Relaxed structures from a DFT study of Si on Ga's site at the Ga core of the 90° Shockley partial in GaAs (F-43m)

They can include metastable forms and reference structures, such as a clean host or a free molecule. Learned potentials proposed many of the starting structures, and made any amorphous part.

The defect in the dipole's cell (As288Ga287Si, charge -1), relaxed in r2SCAN:
576
Lattice="19.6274 -19.6999 0.0151 21.968 19.6999 -0.0305 0 0 16.0337" pbc="T T T"
As 20.423 -16.831 0.031
Ga 22.703 -15.994 0.036
As 15.671 -13.543 0.029
As 22.613 -13.542 0.017
Ga 17.987 -12.717 0.028
Ga 24.896 -12.697 0.005
As 10.981 -10.262 0.034
As 17.963 -10.254 0.017
Ga 13.311 -9.422 0.009
Ga 20.28 -9.436 0.012
As 20.318 -6.978 0.007
Ga 22.636 -6.156 -0.001
Ga 29.466 -6.248 0.002
Ga 8.593 -6.12 0.024
Ga 15.701 -6.141 0.004
As 8.504 -3.653 0.027
As 36.186 -3.736 0.029
Ga 3.813 -2.869 0.031
Ga 18.19 -2.867 -0.002
As 18.528 -0.423 -0.005
As 38.161 -0.43 0.012
Ga 1.127 0.413 0.034
As 35.427 2.808 0.026
As 7.631 2.889 0.012
As 21.144 2.87 -0.01
As 14.36 3 -0.01
Ga 23.481 3.701 -0.014
Ga 37.728 3.691 0.016
Ga 16.644 3.758 -0.006
As 30.604 6.095 0.024
As 16.711 6.191 -0.001
As 23.587 6.158 -0.007
Ga 32.944 6.94 0.018
Ga 19.006 7 -0.008
Ga 25.92 6.967 -0.002
As 19.022 9.447 -0.001
As 25.95 9.432 0
Ga 14.429 10.226 0.015
Ga 21.321 10.269 -0.006
Ga 28.276 10.252 0.012
As 14.393 12.66 0.05
As 21.281 12.722 -0.004
As 28.248 12.722 0.003
Ga 16.663 13.522 0.005
Ga 23.583 13.543 -0.004
As 23.479 15.998 -0.009
Ga 18.82 16.816 0.002
Ga 31.744 -3.001 0.106
As 3.482 -0.414 0.082
Ga 35.797 0.329 0.085
Ga 7.923 0.42 0.072
Ga 30.6 3.602 0.063
Ga 13.893 0.617 0.263
As 32.22 -0.686 0.426
Ga 11.647 0.619 1.284
Ga 12.175 -6.052 1.948
As 12.238 -3.567 1.855
As 28.746 -0.484 1.939
Ga 24.328 0.416 1.926
As 10.971 2.933 1.895
Ga 8.704 7.018 1.947
As 16.973 -16.828 2.039
Ga 19.268 -15.994 2.038
As 19.165 -13.538 2.026
As 26.046 -13.503 1.996
Ga 14.464 -12.754 2.035
Ga 21.466 -12.716 2.021
As 14.464 -10.266 2.021
As 21.433 -10.262 2.013
As 28.309 -10.255 1.983
Ga 30.621 -9.494 1.994
Ga 9.816 -9.394 2.037
Ga 16.796 -9.435 2.023
Ga 23.735 -9.441 2.006
As 30.61 -7.073 1.991
As 16.836 -6.965 2.023
As 23.76 -6.99 2.002
As 9.826 -6.896 2.024
Ga 19.173 -6.152 2.013
Ga 26.064 -6.181 1.993
As 5.026 -3.674 2.041
As 19.302 -3.692 2.015
As 26.151 -3.729 1.989
Ga 21.641 -2.861 1.997
Ga 28.456 -2.937 1.983
Ga 14.683 -2.808 1.978
Ga 35.092 -2.834 2.042
As 21.965 -0.413 1.981
Ga 17.497 0.415 2.025
Ga 39.296 0.414 2
As 4.232 2.873 2.017
As 17.716 2.872 1.998
As 24.641 2.865 1.979
Ga 34.176 3.533 2.044
Ga 20.022 3.702 1.996
Ga 27.022 3.653 1.985
Ga 6.479 3.761 1.989
Ga 13.214 3.827 1.967
As 27.093 6.129 1.995
As 34.104 6.053 2.017
As 13.273 6.243 1.996
As 20.129 6.158 1.997
Ga 29.444 6.931 2.035
Ga 15.578 6.998 2.003
Ga 22.44 6.986 1.997
As 15.581 9.431 2.013
As 22.473 9.445 2
As 29.464 9.425 2.016
Ga 17.869 10.261 2.002
Ga 24.788 10.268 2.002
As 17.826 12.706 2.003
As 24.76 12.73 2.003
Ga 20.113 13.533 2.001
Ga 27.077 13.563 2.011
As 20.005 15.981 1.995
Ga 22.283 16.815 1.994
As 21.993 19.273 1.997
Ga 32.886 -6.229 2.083
As 32.854 -3.806 2.13
Ga 7.341 -2.797 2.078
As 15.207 -0.399 2.056
As 34.641 -0.448 2.073
Ga 4.653 0.428 2.083
As 31.726 2.729 2.093
As 7.033 -0.341 2.207
Ga 31.057 0.32 2.268
As 11.748 -0.36 3.618
Ga 11.186 -2.748 3.914
Ga 27.642 0.384 3.904
Ga 35.955 0.377 3.907
Ga 9.858 3.807 3.927
As 9.851 6.236 3.939
As 20.433 -16.827 4.041
Ga 22.718 -15.994 4.038
As 15.687 -13.537 4.033
As 22.616 -13.544 4.025
Ga 18 -12.714 4.029
Ga 24.905 -12.718 4.015
As 10.978 -10.264 4.035
As 17.972 -10.255 4.022
As 24.866 -10.275 4.009
Ga 27.161 -9.472 3.991
Ga 13.3 -9.391 4.013
Ga 20.287 -9.437 4.017
As 20.323 -6.982 4.012
As 27.16 -7.043 3.995
As 13.319 -6.898 3.988
Ga 29.47 -6.319 3.99
Ga 22.637 -6.158 4.006
Ga 15.676 -6.109 4.024
Ga 8.669 -6.005 4.036
As 29.471 -3.91 3.971
As 22.753 -3.703 4
As 36.238 -3.74 4.015
As 15.773 -3.642 4.029
As 8.698 -3.493 4.043
Ga 3.783 -2.881 4.034
Ga 25.069 -2.881 3.991
Ga 18.156 -2.848 4.014
As 3.46 -0.423 4.036
As 25.336 -0.429 3.974
As 38.285 -0.427 4.043
Ga 1.138 0.418 4.022
Ga 14.048 0.401 4.039
Ga 20.862 0.421 4.014
As 28.156 2.813 4.01
As 35.457 2.828 4.04
As 14.286 2.873 3.952
As 21.154 2.872 3.996
As 7.575 2.996 4.004
Ga 16.583 3.691 3.995
Ga 23.492 3.699 3.986
Ga 37.752 3.702 4.011
As 16.683 6.145 4.003
As 23.598 6.162 3.995
Ga 32.943 6.936 4.015
Ga 12.142 7.028 3.998
Ga 18.984 6.971 4
Ga 25.932 6.981 3.994
As 19.01 9.423 4.001
As 12.134 9.451 4
As 25.971 9.454 4.001
Ga 14.44 10.226 4.02
Ga 21.309 10.254 4.005
Ga 28.302 10.294 4.011
As 14.42 12.653 4.043
As 21.271 12.708 4.005
As 28.306 12.782 4.007
Ga 16.689 13.52 4.014
Ga 23.571 13.531 4.006
As 23.458 15.985 4.003
Ga 18.871 16.817 4.012
Ga 31.698 -3.034 4.149
As 18.512 -0.405 4.07
Ga 30.595 3.57 4.089
As 30.603 6.074 4.059
Ga 8.07 0.608 4.308
As 31.221 -0.633 4.632
Ga 10.313 0.604 5.32
As 28.907 -0.61 5.737
As 34.885 -0.453 5.933
As 10.946 2.925 5.904
Ga 19.272 -15.993 6.048
As 19.166 -13.536 6.038
As 26.048 -13.502 6.031
Ga 14.506 -12.705 6.031
Ga 21.468 -12.717 6.03
As 21.433 -10.263 6.024
As 28.313 -10.254 5.995
As 14.482 -10.234 6.015
Ga 30.616 -9.468 6.018
Ga 9.815 -9.396 6.037
Ga 16.811 -9.423 6.022
Ga 23.736 -9.444 6.014
As 16.849 -6.963 6.013
As 23.759 -6.995 6.011
As 30.611 -7.043 6.018
As 9.824 -6.899 6.038
Ga 19.181 -6.151 6.014
Ga 26.065 -6.195 6.001
Ga 12.171 -6.053 6.012
As 26.142 -3.75 5.997
As 5.002 -3.702 6.029
As 19.308 -3.696 6.006
As 12.226 -3.564 6.005
Ga 28.446 -3.004 5.954
Ga 21.644 -2.866 6.003
Ga 35.103 -2.915 6.011
Ga 7.304 -2.814 6.029
As 21.965 -0.418 6.011
Ga 24.283 0.434 5.986
Ga 39.369 0.429 6.029
As 4.231 2.879 6.03
As 17.696 2.868 6.005
As 24.621 2.879 5.998
Ga 13.238 3.721 5.965
Ga 20.016 3.691 5.997
Ga 26.987 3.69 5.984
Ga 34.261 3.681 6.037
Ga 6.491 3.76 6.026
As 34.155 6.15 6.023
As 13.262 6.168 5.984
As 20.124 6.151 6.004
As 27.08 6.155 6.006
Ga 8.711 7.011 5.958
Ga 15.56 6.973 6.006
Ga 22.438 6.976 6
Ga 29.429 6.957 6.033
As 15.576 9.413 6.02
As 22.469 9.434 6.007
As 29.458 9.442 6.021
Ga 17.87 10.237 6.007
Ga 24.785 10.253 6.006
As 17.839 12.681 6.007
As 24.752 12.713 6.008
Ga 20.122 13.528 6.016
Ga 27.065 13.542 6.005
As 20.023 15.979 6.017
Ga 22.302 16.821 6.02
As 22.07 19.285 6.039
As 16.975 -16.824 6.054
Ga 32.909 -6.264 6.063
As 32.881 -3.835 6.11
Ga 14.637 -2.78 6.056
As 6.756 -0.402 6.133
Ga 4.478 0.418 6.076
Ga 17.319 0.424 6.066
As 31.93 2.805 6.113
As 14.924 -0.33 6.189
Ga 32.621 0.414 6.34
As 10.211 -0.391 7.631
Ga 27.877 0.405 7.841
Ga 10.821 -2.781 7.918
As 25.479 -0.422 7.922
Ga 35.935 0.373 7.937
Ga 9.88 3.786 7.918
Ga 22.715 -15.988 8.039
As 15.677 -13.533 8.043
As 22.624 -13.534 8.036
Ga 17.995 -12.71 8.04
Ga 24.909 -12.689 8.028
As 10.979 -10.254 8.045
As 17.966 -10.249 8.032
As 24.883 -10.245 8.022
Ga 13.311 -9.419 8.023
Ga 20.284 -9.432 8.026
Ga 27.184 -9.434 7.999
As 20.32 -6.974 8.022
As 27.204 -6.99 8.005
As 13.351 -6.943 7.995
Ga 22.639 -6.153 8.014
Ga 29.511 -6.196 8.016
Ga 8.594 -6.116 8.046
Ga 15.699 -6.14 8.02
As 36.23 -3.784 8.011
As 8.506 -3.651 8.05
As 15.826 -3.683 8.011
As 22.759 -3.695 8.008
As 29.568 -3.743 7.999
Ga 18.185 -2.865 8.015
Ga 25.081 -2.863 7.99
As 18.517 -0.42 8.017
As 38.248 -0.434 8.014
Ga 20.842 0.424 7.998
As 28.189 2.847 7.962
As 35.45 2.819 8.04
As 7.639 2.885 8.005
As 21.14 2.873 8.007
As 14.364 3.003 8.002
Ga 23.477 3.704 8.001
Ga 37.756 3.705 8.031
Ga 16.647 3.759 8.01
As 30.604 6.095 8.032
As 9.846 6.213 7.955
As 16.713 6.193 8.013
As 23.584 6.161 8.01
Ga 12.146 6.991 7.983
Ga 19.008 7 8.01
Ga 25.918 6.969 8.013
Ga 32.94 6.952 8.021
As 12.137 9.417 7.992
As 19.023 9.446 8.017
As 25.949 9.434 8.016
Ga 14.435 10.216 8.026
Ga 21.324 10.264 8.015
Ga 28.275 10.255 8.026
As 21.286 12.717 8.021
As 28.248 12.724 8.017
Ga 16.691 13.479 8.008
Ga 23.588 13.539 8.018
As 23.486 15.994 8.024
Ga 18.854 16.801 8.018
As 20.436 -16.825 8.058
Ga 3.821 -2.871 8.053
As 3.499 -0.415 8.139
Ga 1.161 0.422 8.102
Ga 7.944 0.418 8.096
Ga 30.604 3.601 8.062
As 14.407 12.65 8.058
Ga 31.886 -3.014 8.172
Ga 13.899 0.622 8.28
As 32.449 -0.625 8.645
Ga 11.654 0.617 9.299
As 34.696 -0.606 9.806
As 12.245 -3.571 9.871
As 28.757 -0.472 9.908
Ga 24.321 0.421 9.939
As 10.979 2.933 9.899
As 19.164 -13.532 10.043
As 26.054 -13.527 10.023
Ga 14.465 -12.751 10.046
Ga 21.465 -12.71 10.034
As 14.462 -10.265 10.035
As 21.435 -10.257 10.027
As 28.305 -10.261 10
Ga 30.617 -9.507 10.007
Ga 16.795 -9.435 10.038
Ga 23.738 -9.435 10.023
As 30.605 -7.085 10.008
As 16.836 -6.966 10.038
As 23.767 -6.984 10.016
As 9.831 -6.902 10.04
Ga 19.172 -6.152 10.027
Ga 26.073 -6.172 10.005
Ga 12.18 -6.056 9.968
As 19.299 -3.692 10.028
As 26.163 -3.718 9.994
Ga 35.105 -3.022 10.03
Ga 21.637 -2.859 10.008
Ga 28.47 -2.929 9.995
Ga 14.687 -2.811 9.997
As 21.961 -0.411 9.995
Ga 39.269 0.423 10.038
As 4.226 2.881 10.039
As 17.715 2.873 10.016
As 24.638 2.869 9.994
Ga 34.152 3.558 10.032
Ga 6.483 3.729 9.976
Ga 20.022 3.704 10.016
Ga 27.019 3.655 9.999
Ga 13.222 3.829 9.978
As 27.092 6.13 10.009
As 34.098 6.067 10.021
As 13.274 6.243 10.009
As 20.128 6.16 10.017
Ga 29.44 6.937 10.043
Ga 8.705 7.012 9.955
Ga 15.58 6.993 10.018
Ga 22.441 6.987 10.017
As 15.582 9.425 10.029
As 22.476 9.446 10.022
As 29.463 9.428 10.028
Ga 17.871 10.253 10.024
Ga 24.793 10.27 10.022
As 17.827 12.698 10.031
As 24.769 12.734 10.026
Ga 20.114 13.527 10.024
Ga 27.088 13.569 10.028
As 20.003 15.977 10.027
Ga 22.282 16.814 10.021
As 21.965 19.271 10.033
As 16.98 -16.82 10.059
Ga 19.277 -15.985 10.056
Ga 9.817 -9.397 10.052
Ga 32.893 -6.305 10.104
As 5.041 -3.66 10.065
Ga 7.371 -2.81 10.121
As 15.196 -0.399 10.084
Ga 4.642 0.446 10.134
Ga 17.49 0.416 10.051
As 31.703 2.76 10.117
As 32.856 -3.883 10.198
As 7.063 -0.318 10.288
Ga 31.027 0.366 10.347
As 11.721 -0.36 11.634
Ga 11.204 -2.758 11.934
Ga 27.658 0.378 11.908
Ga 9.886 3.797 11.928
As 15.668 -13.549 12.048
As 22.609 -13.536 12.041
Ga 17.987 -12.722 12.045
Ga 24.901 -12.725 12.029
As 17.964 -10.262 12.038
As 24.863 -10.281 12.024
Ga 27.157 -9.479 12.008
Ga 13.302 -9.395 12.032
Ga 20.281 -9.442 12.031
As 20.32 -6.985 12.026
As 27.153 -7.048 12.01
As 13.324 -6.902 12.006
Ga 29.464 -6.333 12.01
Ga 22.634 -6.157 12.017
Ga 15.68 -6.112 12.041
As 29.453 -3.922 11.985
As 22.751 -3.702 12.008
As 15.777 -3.645 12.047
Ga 25.066 -2.879 11.995
Ga 18.16 -2.849 12.032
As 25.344 -0.427 11.976
As 38.074 -0.432 11.98
Ga 1.101 0.419 12.05
Ga 20.867 0.421 12.033
Ga 35.676 0.395 11.995
As 28.151 2.813 12.024
As 35.407 2.848 12.03
As 14.285 2.873 11.968
As 21.156 2.872 12.014
As 7.584 2.965 12.039
Ga 16.585 3.69 12.015
Ga 23.494 3.698 12.005
Ga 37.74 3.688 12.021
As 16.681 6.144 12.023
As 9.839 6.223 11.953
As 23.6 6.161 12.014
Ga 32.94 6.935 12.033
Ga 12.137 7.01 12.013
Ga 18.983 6.972 12.021
Ga 25.934 6.978 12.014
As 12.126 9.434 12.015
As 19.008 9.425 12.027
As 25.973 9.451 12.02
Ga 14.437 10.196 12.042
Ga 21.309 10.254 12.025
Ga 28.304 10.29 12.029
As 21.269 12.709 12.03
As 28.31 12.779 12.025
Ga 16.676 13.502 12.042
Ga 23.571 13.531 12.025
As 23.456 15.985 12.026
Ga 18.834 16.816 12.024
As 20.431 -16.824 12.061
Ga 22.711 -15.98 12.056
As 10.98 -10.267 12.051
Ga 8.678 -6.031 12.056
As 36.21 -3.75 12.074
As 8.725 -3.516 12.063
Ga 3.783 -2.882 12.054
As 3.427 -0.427 12.057
As 18.516 -0.405 12.089
Ga 14.032 0.406 12.065
Ga 30.572 3.608 12.115
As 30.593 6.097 12.072
As 14.415 12.618 12.075
Ga 31.674 -3.05 12.189
Si 8.024 0.64 12.325
As 31.143 -0.646 12.61
Ga 10.311 0.604 13.342
As 28.87 -0.642 13.759
As 10.928 2.923 13.924
As 26.046 -13.517 14.041
Ga 21.453 -12.723 14.049
As 21.422 -10.269 14.039
As 28.304 -10.268 14.011
As 14.48 -10.24 14.033
Ga 23.724 -9.45 14.026
Ga 30.608 -9.485 14.033
Ga 16.809 -9.428 14.041
As 30.593 -7.064 14.037
As 16.85 -6.967 14.031
As 23.746 -7.001 14.023
Ga 19.183 -6.154 14.03
Ga 26.051 -6.208 14.016
Ga 12.177 -6.061 14.031
As 26.109 -3.763 14.005
As 5.014 -3.688 14.046
As 19.312 -3.698 14.023
As 12.234 -3.569 14.025
Ga 28.412 -3.04 13.973
Ga 21.65 -2.867 14.018
Ga 7.33 -2.826 14.021
As 21.98 -0.42 14.026
As 34.718 -0.449 14.039
Ga 24.304 0.427 14.005
Ga 39.21 0.409 14.018
As 4.218 2.891 14.046
As 17.696 2.868 14.024
As 24.625 2.874 14.016
Ga 13.239 3.709 13.984
Ga 20.018 3.691 14.016
Ga 26.989 3.683 14.008
As 27.082 6.149 14.025
As 34.149 6.143 14.039
As 13.253 6.158 14.004
As 20.126 6.151 14.022
Ga 8.709 7 13.978
Ga 15.554 6.964 14.028
Ga 22.441 6.976 14.018
As 15.57 9.404 14.047
As 22.473 9.436 14.025
As 29.459 9.442 14.041
Ga 17.861 10.244 14.031
Ga 24.791 10.256 14.024
As 17.822 12.691 14.042
As 24.759 12.719 14.024
Ga 20.105 13.537 14.03
Ga 27.076 13.548 14.024
As 19.995 15.992 14.033
Ga 22.277 16.825 14.028
As 21.958 19.283 14.021
As 16.947 -16.829 14.064
Ga 19.253 -16.002 14.062
As 19.15 -13.545 14.054
Ga 14.499 -12.712 14.054
Ga 9.82 -9.407 14.058
As 9.832 -6.911 14.059
Ga 32.888 -6.282 14.082
As 32.835 -3.865 14.14
Ga 35.035 -2.901 14.064
Ga 14.646 -2.781 14.074
As 6.768 -0.365 14.072
Ga 4.456 0.441 14.066
Ga 17.322 0.423 14.083
As 31.887 2.836 14.117
Ga 6.481 3.747 14.08
Ga 34.225 3.672 14.072
Ga 29.428 6.96 14.059
As 14.923 -0.33 14.207
Ga 32.39 0.425 14.369
As 10.187 -0.394 15.636
Ga 10.819 -2.789 15.929
As 25.495 -0.429 15.946
Ga 27.902 0.391 15.886
As 24.865 -10.258 16.031
Ga 27.165 -9.46 16.016
As 27.167 -7.026 16.022
As 13.353 -6.946 16.015
As 29.481 -3.824 16.012
As 15.83 -3.684 16.03
As 22.757 -3.697 16.027
Ga 25.08 -2.869 16.015
Ga 20.853 0.42 16.012
As 28.192 2.839 15.986
Ga 9.872 3.785 15.952
As 9.843 6.213 15.978
Ga 12.143 6.99 16.006
As 12.134 9.417 16.011
